Relaxed crystal structures

Fe2VO5 (C2/c), relaxed in r2SCANh:
{"group": "C2/c", "cell": {"a": 7.79, "b": 7.783, "c": 7.433, "beta": 120.67}, "sites": [["Fe", "4a", 0, 0, 0], ["Fe", "4c", 0.25, 0.25, 0], ["V", "4e", 0, 0.3782, 0.25], ["O", "4e", 0, 0.8878, 0.25], ["O", "8f", 0.0399, 0.7498, 0.5907], ["O", "8f", 0.2976, -0.0068, 0.6174]]}

FeVO4 (Cc), relaxed in r2SCAN+U:
{"group": "Cc", "cell": {"a": 5.852, "b": 9.202, "c": 5.471, "beta": 121.64}, "sites": [["Fe", "4a", 0, 0.8637, 0], ["V", "4a", 0.5405, 0.8723, 0.0442], ["O", "4a", 0.8286, 0.9754, 0.1837], ["O", "4a", 0.6339, 0.7809, 0.7974], ["O", "4a", 0.3514, 0.9673, 0.1539], ["O", "4a", 0.157, 0.7704, 0.7882]]}

Co2VO5 (C2/c), relaxed in r2SCAN+U:
{"group": "C2/c", "cell": {"a": 7.795, "b": 7.828, "c": 7.116, "beta": 118.92}, "sites": [["Co", "4a", 0, 0, 0], ["Co", "4c", 0.25, 0.25, 0], ["V", "4e", 0, 0.3857, 0.25], ["O", "4e", 0, 0.9172, 0.25], ["O", "8f", 0.0295, 0.7442, 0.5752], ["O", "8f", 0.2981, -0.0144, 0.6295]]}

Fe5V4O15 (C2/c), relaxed in r2SCAN+U:
{"group": "C2/c", "cell": {"a": 7.869, "b": 7.862, "c": 22.07, "beta": 120.66}, "sites": [["V", "4a", 0, 0, 0], ["Fe", "4c", 0.25, 0.25, 0], ["Fe", "8f", -0.002, -0.0058, 0.1664], ["Fe", "8f", 0.2509, 0.7433, 0.167], ["V", "8f", -0.0038, 0.3773, 0.0838], ["V", "4e", 0, 0.6135, 0.25], ["O", "8f", -0.0122, 0.8954, 0.0805], ["O", "4e", 0, 0.0902, 0.25], ["O", "8f", 0.0299, 0.7425, 0.1941], ["O", "8f", 0.9758, 0.2467, 0.1414], ["O", "8f", 0.0213, 0.2515, 0.0267], ["O", "8f", 0.2972, 0.9839, 0.2075], ["O", "8f", 0.6997, 0.0076, 0.1234], ["O", "8f", 0.2916, 0.0065, 0.0463]]}
